Relaxed surfaces of Y2As2Rh (P63/mmc)

Miller indices refer to the conventional cell with roughly a = 4.2 Å, c = 13.6 Å. A slab's termination, or an adsorbate's site, needn't be the most stable one. Unless it was free, the lattice is the bulk crystal's, which may come from another functional.

A (11-28) slab (32 As, 16 Rh and 32 Y atoms), relaxed in r2SCAN with the first 40 atoms held:
80
Lattice="7.2013 0 0 0 22.1718 0 0 0 25.1452" pbc="T T F"
Y 4.801 9.082 10.4
Y 2.4 20.168 10.4
As 1.2 0.865 10.51
Rh 3.601 0.865 10.51
As 3.601 6.408 10.51
Rh 3.601 11.951 10.51
As 6.001 11.951 10.51
As 3.601 17.494 10.51
Y 2.4 3.734 10.621
Y 4.801 14.82 10.621
Y 1.2 7.522 11.774
Y 6.001 18.608 11.774
As 0 4.849 11.885
Rh 0 10.392 11.885
As 2.4 10.392 11.885
As 0 15.935 11.885
Rh 0 21.477 11.885
As 4.801 21.477 11.885
Y 6.001 2.175 11.996
Y 1.2 13.261 11.996
Y 4.801 5.963 13.149
Y 2.4 17.049 13.149
As 3.601 3.289 13.26
Rh 3.601 8.832 13.26
As 6.001 8.832 13.26
As 3.601 14.375 13.26
As 1.2 19.918 13.26
Rh 3.601 19.918 13.26
Y 2.4 0.615 13.371
Y 4.801 11.701 13.371
Y 1.2 4.404 14.524
Y 6.001 15.49 14.524
As 0 1.73 14.635
Rh 0 7.273 14.635
As 2.4 7.273 14.635
As 0 12.816 14.635
Rh 0 18.359 14.635
As 4.801 18.359 14.635
Y 1.2 10.142 14.746
Y 6.001 21.228 14.746
As 1.451 4.127 7.67
As 5.751 15.213 7.67
As 3.537 9.634 7.752
As 3.664 20.72 7.752
Y 2.694 1.252 7.915
Y 4.507 12.338 7.915
Y 2.381 7.091 8.018
Y 4.82 18.177 8.018
Rh 3.724 4.539 8.579
Rh 3.477 15.625 8.579
Rh 0.215 2.455 8.916
Rh 6.986 13.541 8.916
As 5.001 2.448 9.108
As 0.013 7.993 9.112
As 2.201 13.534 9.108
As 7.188 19.079 9.112
Y 1.23 10.647 9.155
Y 5.971 21.733 9.155
Y 6.302 5.297 9.266
Y 0.899 16.383 9.266
Y 4.5 2.841 15.879
Y 2.701 13.927 15.879
As 3.588 0.144 16.033
As 5.801 5.69 16.038
Y 4.831 8.577 15.991
As 3.614 11.23 16.033
As 1.4 16.775 16.038
Y 2.371 19.663 15.991
Rh 3.385 5.683 16.229
Rh 3.816 16.769 16.229
Rh 7.078 3.599 16.567
Rh 0.123 14.685 16.567
Y 1.219 1.047 17.127
Y 5.982 12.133 17.127
Y 0.906 6.886 17.23
Y 6.295 17.972 17.23
As 7.138 9.59 17.394
As 0.064 20.676 17.394
As 2.15 4.011 17.475
As 5.051 15.097 17.475
